Relaxed structures: I-42d MgGeP2(001) on F-43m CdS(100)

1 cell of MgGeP2(001) on 2 of CdS(100), with [100] along [001]; the film is strained by +2.0% and +2.0% in the plane and −2.9% along its normal. The learned potential PET-MAD placed the film on the substrate, for up to three pairs of terminations. DFT then relaxed up to 6 Å on each side of the interface, with the rest of the substrate held and the rest of the film rigid, and the same atoms of each slab alone.

The strained slab of I-42d MgGeP2(001) alone (7 Ge, 7 Mg and 14 P atoms), relaxed in r2SCAN+rVV10:
28
Lattice="4.1451 4.1451 0 -4.1451 4.1451 0 0 0 32" pbc="T T F"
P 1.172 4.251 6.997
Mg 2.183 2.315 8.157
Ge 1.987 5.595 8.466
P -0.074 1.803 9.466
P 0.123 6.33 9.601
Mg -0.022 4.042 10.751
Ge 0.034 8.248 10.906
P 2.184 3.955 12.119
P -2.167 4.21 12.161
Ge -2.059 6.158 13.432
Mg 2.086 6.157 13.43
P 0.142 2.146 14.715
P -0.115 6.023 14.716
Ge 0.016 4.084 16.003
Mg 0.014 8.229 15.999
P -1.927 3.954 17.286
P 1.955 4.216 17.288
Mg -2.059 6.157 18.572
Ge 2.087 6.158 18.574
P 0.134 6.277 19.832
P -0.12 1.908 19.892
Ge 0.028 8.204 21.107
Mg -0.007 4.136 21.207
P 2.258 3.966 22.428
P -2.239 4.154 22.514
Ge 1.535 2.076 23.536
Mg -1.684 1.943 23.825
P 0.255 2.759 25.136

The interface (16 Cd, 7 Ge, 7 Mg, 14 P and 16 S atoms), relaxed in r2SCAN+rVV10:
60
Lattice="4.1451 4.1451 0 -4.1451 4.1451 0 0 0 53.76" pbc="T T F"
Cd 0.002 8.282 6.625
S -1.817 4.143 6.826
S 1.823 4.144 6.829
Cd -2.072 2.071 8.319
Cd -2.072 6.214 8.316
S 0.001 2.061 9.801
S 0 6.23 9.801
Cd 0 0 11.251
Cd 0 4.145 11.251
S -2.072 4.145 12.717
S 2.072 4.145 12.717
Cd -2.072 2.072 14.182
Cd 2.073 2.073 14.182
S 0 2.072 15.648
S 0 6.218 15.648
Cd 0 0 17.113
Cd 0 4.145 17.113
S -2.072 4.145 18.579
S 2.072 4.145 18.579
Cd -2.072 2.072 20.044
Cd 2.072 2.072 20.044
S 0 2.072 21.51
S 0 6.218 21.51
Cd 0 0 22.975
Cd 0 4.145 22.975
S -2.063 4.157 24.392
S 2.062 4.075 24.471
Cd 2.038 6.222 25.815
Cd -1.905 6.093 25.978
S 0.022 2.199 27.222
S 0.082 6.52 27.418
Cd 0.979 4.528 28.671
P -0.665 1.214 29.005
Mg -0.021 7.245 29.951
Ge -0.171 3.016 30.416
P 1.902 2.663 31.475
P -2.152 2.984 31.61
Mg 1.963 4.867 32.846
Ge -2.182 4.941 32.892
P 0.01 0.672 34.163
P -0.232 5.039 34.164
Mg -0.103 2.854 35.445
Ge -0.103 7 35.447
P -2.305 2.72 36.732
P 2.097 2.988 36.73
Mg -2.175 4.927 38.014
Ge 1.971 4.926 38.019
P -0.234 0.913 39.303
P 0.029 4.797 39.302
Ge -0.103 2.855 40.589
Mg -0.104 6.999 40.587
P -2.055 2.974 41.847
P 1.836 2.751 41.908
Ge -2.162 4.901 43.122
Mg 1.949 4.978 43.222
P 0.069 0.663 44.443
P -0.284 4.997 44.529
Ge -0.655 7.064 45.552
Mg 0.272 2.785 45.84
P 2.211 3.602 47.151
